Relaxed structures from a DFT study of interstitial H in amorphous In-Zn oxide (In:Zn = 1:5)

They can include metastable forms and reference structures, such as a clean host or a free molecule. Learned potentials proposed many of the starting structures, and made any amorphous part.

A periodic cell (HIn12O78Zn60, charge -1), relaxed in HSE06:
151
Lattice="12.2896 0 0 0 12.2896 0 0 0 12.2896" pbc="T T T"
Zn 9.578 5.018 0.029
Zn 5.772 12.281 0.071
Zn 6.777 3.258 0.234
O 0.466 1.496 0.55
O 0.844 8.049 0.466
O 7.082 1.258 0.587
O 10.492 6.997 0.623
Zn 11.273 8.812 0.594
O 9.085 9.678 0.696
Zn 2.413 4.983 0.866
O 9.882 0.705 1.007
O 6.564 7.151 0.99
O 6.199 10.602 1.128
Zn 4.613 7.488 1.184
Zn 3.019 11.615 1.23
O 3.028 3.157 1.305
Zn 7.591 8.745 1.383
O 0.695 5.518 1.65
O 11.68 10.558 1.68
Zn 9.831 11.135 1.711
O 6.179 4.13 1.813
Zn 11.301 1.672 1.883
O 8.881 5.156 2.001
O 3.343 6.357 2.004
Zn 8.227 1.134 2.087
Zn 1.522 7.279 2.114
H 5.132 9.651 2.056
Zn 1.656 2.114 2.207
Zn 7.038 5.753 2.341
Zn 4.614 3.389 2.516
Zn 10.242 6.651 2.452
O 4.624 9.002 2.605
Zn 6.919 10.903 2.908
O 11.075 3.169 3.025
O 0.412 0.837 3.118
Zn 2.987 9.96 3.158
O 7.405 9.021 3.299
O 8.839 11.575 3.331
Zn 0.235 4.799 3.398
O 1.484 8.792 3.383
Zn 12.037 9.674 3.411
Zn 4.192 12.206 3.456
O 10.537 8.446 3.577
O 4.471 1.786 3.692
O 8.128 2.142 3.65
In 9.313 3.992 3.721
O 1.496 3.114 3.94
O 10.754 5.653 4.034
Zn 3.419 5.95 3.955
Zn 5.651 8.164 4.117
Zn 9.111 9.636 4.067
Zn 1.109 11.871 4.239
O 4.426 4.371 4.311
O 5.978 11.816 4.269
O 6.862 6.415 4.364
Zn 12.098 2.345 4.548
O 1.526 5.921 4.511
Zn 6.402 1.484 4.553
O 2.864 11.368 4.637
Zn 9.169 0.716 4.727
O 3.858 7.59 4.953
In 3.206 2.779 5.129
Zn 1.924 7.894 5.107
Zn 10.94 7.281 5.15
O 12.156 10.733 5.226
O 10.738 1.444 5.512
In 6.18 4.711 5.46
O 8.375 4.082 5.693
O 6.065 8.937 5.919
O 8.685 9.68 5.937
In 7.746 7.681 6.032
O 7.808 0.579 6.093
O 5.973 2.676 6.083
O 0.242 7.636 6.16
In 6.833 10.942 6.186
O 11.631 4.117 6.323
Zn 11.503 12.231 6.377
In 0.925 5.454 6.481
O 9.591 6.911 6.514
Zn 9.901 4.973 6.596
Zn 0.48 9.496 6.65
Zn 3.177 11.469 6.563
O 3.242 1.302 6.724
O 2.323 3.838 6.68
Zn 4.321 8.37 6.726
O 2.574 9.503 6.73
O 5.263 5.809 6.954
O 5.066 11.556 7.134
Zn 5.105 1.239 7.226
In 7.865 2.419 7.213
O 0.488 1.066 7.595
Zn 11.429 2.614 7.603
Zn 3.635 5.04 7.592
Zn 9.415 10.125 7.697
O 10.563 11.607 7.924
O 2.14 6.217 7.987
O 7.456 7.286 8.13
O 7.534 10.556 8.245
In 2.165 2.396 8.301
O 9.604 2.293 8.45
O 0.359 9.929 8.535
O 6.479 1.376 8.623
O 7.185 4.007 8.614
O 10.012 5.036 8.598
Zn 6.311 5.748 8.572
O 4.787 8.883 8.642
Zn 2.296 9.523 8.672
Zn 0.246 11.842 8.846
O 3.965 3.605 8.895
Zn 6.73 8.913 8.898
Zn 4.674 10.875 8.92
In 9.313 6.902 9.017
O 2.79 11.44 8.981
O 0.344 3.408 9.088
O 9.831 8.868 9.216
Zn 10.046 0.594 9.263
Zn 7.116 12.052 9.42
Zn 5.747 2.937 9.473
Zn 11.613 4.955 9.676
Zn 8.768 3.947 9.764
Zn 1.653 6.46 9.829
Zn 11.804 8.753 9.807
O 2.324 8.278 10.085
O 12.004 6.825 10.157
Zn 4.21 7.777 10.178
O 5.398 6.246 10.268
O 11.746 0.561 10.424
O 2.252 1.854 10.436
O 5.662 11.338 10.544
O 8.757 12.059 10.534
Zn 4.107 4.747 10.574
Zn 2.802 12.241 10.706
O 8.579 5.932 10.78
O 7.284 8.805 10.825
In 9.11 9.969 10.93
In 0.27 2.512 11.012
O 2.429 5.318 11.244
O 5.227 3.26 11.316
O 11.243 10.017 11.263
Zn 6.994 6.824 11.373
O 11.41 4.297 11.55
O 8.559 3.23 11.572
Zn 8.777 1.314 11.748
Zn 5.767 9.736 11.681
Zn 3.587 2.357 11.886
Zn 2.191 9.06 11.867
O 4.201 8.656 11.983
O 1.867 11.016 12.015
Zn 12.174 6.197 12.22
In 12.195 11.715 12.206
O 3.924 0.486 12.286

A periodic cell (In12O78Zn60), relaxed in r2SCAN:
150
Lattice="12.2896 0 0 0 12.2896 0 0 0 12.2896" pbc="T T T"
Zn 12.2 6.106 0.029
In 12.181 11.755 0.011
O 3.948 0.327 0.121
Zn 9.554 5.079 0.066
Zn 6.807 3.295 0.301
O 0.769 7.992 0.484
O 0.492 1.539 0.62
Zn 11.212 8.771 0.599
O 7.139 1.33 0.668
O 10.498 6.905 0.651
O 9.22 9.578 0.742
Zn 2.505 5.082 0.93
O 6.544 10.752 0.861
Zn 3.453 10.897 0.866
O 10.005 0.589 0.955
O 6.438 7.328 1.046
O 3.044 3.202 1.335
Zn 4.54 7.955 1.307
Zn 7.551 8.911 1.313
O 6.129 4.229 1.805
O 0.791 5.543 1.767
O 11.747 10.504 1.755
Zn 9.888 11.072 1.783
Zn 11.264 1.672 1.929
O 8.805 5.227 2.041
O 3.364 6.613 1.984
Zn 8.148 0.8 2.184
Zn 1.63 2.189 2.227
Zn 1.467 7.373 2.182
Zn 6.971 5.863 2.308
O 4.185 9.901 2.319
Zn 4.618 3.433 2.541
Zn 10.162 6.693 2.496
Zn 6.037 10.718 2.701
O 11.04 3.163 3.052
O 0.444 0.881 3.181
O 7.138 9.14 3.236
O 8.94 11.637 3.373
Zn 0.246 4.866 3.492
Zn 11.901 9.593 3.488
O 8.145 2.114 3.605
O 10.317 8.455 3.629
O 1.341 8.728 3.57
O 4.427 1.858 3.744
In 9.259 3.992 3.708
Zn 3.404 6.084 3.892
Zn 3.113 9.528 3.875
O 1.446 3.225 3.955
Zn 8.873 9.739 4.002
Zn 4.166 0.056 4.132
O 10.765 5.668 4.053
Zn 5.792 8.102 4.161
Zn 0.969 11.777 4.213
O 6.018 11.847 4.241
O 4.4 4.503 4.305
O 6.926 6.439 4.417
Zn 6.486 1.565 4.552
Zn 12.08 2.386 4.589
O 1.612 5.984 4.696
O 3.934 7.867 4.654
O 2.751 11.297 4.698
Zn 9.224 0.748 4.759
In 3.163 2.924 5.148
Zn 10.823 7.286 5.179
Zn 1.772 7.859 5.345
O 12.074 10.699 5.301
In 6.146 4.783 5.512
O 10.756 1.482 5.606
O 8.342 4.093 5.721
O 8.674 9.697 5.932
O 6.072 8.92 5.988
O 7.782 0.631 6.072
O 5.919 2.739 6.076
In 7.775 7.697 6.143
In 6.833 10.965 6.159
O 0.048 7.593 6.315
O 11.586 4.087 6.366
Zn 11.509 12.243 6.44
In 0.838 5.443 6.614
O 9.579 6.875 6.625
O 3.21 1.319 6.679
Zn 9.863 4.94 6.664
O 2.561 9.291 6.663
Zn 0.246 9.46 6.737
Zn 3.012 11.501 6.721
O 2.296 3.868 6.766
Zn 4.38 8.232 6.758
O 5.147 6.012 6.962
O 4.997 11.568 7.021
Zn 5.074 1.261 7.192
In 7.846 2.461 7.228
Zn 11.405 2.579 7.647
O 0.501 1.042 7.659
Zn 3.599 5.085 7.677
Zn 9.389 10.162 7.708
O 2.115 6.28 8.03
O 10.559 11.617 7.991
O 7.428 7.291 8.219
O 7.501 10.6 8.233
In 2.166 2.382 8.342
O 9.573 2.3 8.491
O 6.439 1.409 8.584
O 7.112 4.065 8.635
Zn 6.226 5.804 8.629
Zn 2.305 9.405 8.605
O 0.382 9.916 8.582
O 9.97 5.012 8.669
O 4.771 8.891 8.679
Zn 4.699 10.887 8.833
O 3.954 3.644 8.944
Zn 6.728 8.951 8.916
O 2.771 11.389 8.878
Zn 0.231 11.823 8.924
O 0.348 3.407 9.125
In 9.321 6.915 9.091
O 9.809 8.913 9.229
Zn 10.048 0.627 9.335
Zn 7.144 12.121 9.397
Zn 5.722 2.934 9.514
Zn 11.586 4.94 9.725
Zn 8.697 3.975 9.812
Zn 11.769 8.75 9.83
Zn 1.605 6.414 9.883
O 11.949 6.832 10.147
O 2.318 8.226 10.08
Zn 4.202 7.827 10.266
O 5.341 6.273 10.358
O 5.603 11.472 10.447
O 11.758 0.578 10.47
O 2.307 1.787 10.479
O 8.724 12.107 10.578
Zn 4.096 4.708 10.682
Zn 2.799 12.177 10.69
O 8.509 5.97 10.847
O 7.289 8.852 10.836
In 9.127 10.027 10.971
In 0.31 2.525 11.069
O 2.398 5.302 11.294
O 11.274 10.035 11.287
O 5.219 3.181 11.376
Zn 6.94 6.879 11.452
O 8.575 3.273 11.619
O 11.444 4.316 11.61
Zn 5.792 9.866 11.57
Zn 8.845 1.362 11.847
Zn 1.958 9.029 11.766
Zn 3.595 2.237 11.999
O 4.117 8.97 11.983
O 1.847 10.967 11.978
Zn 5.862 0.146 12.237
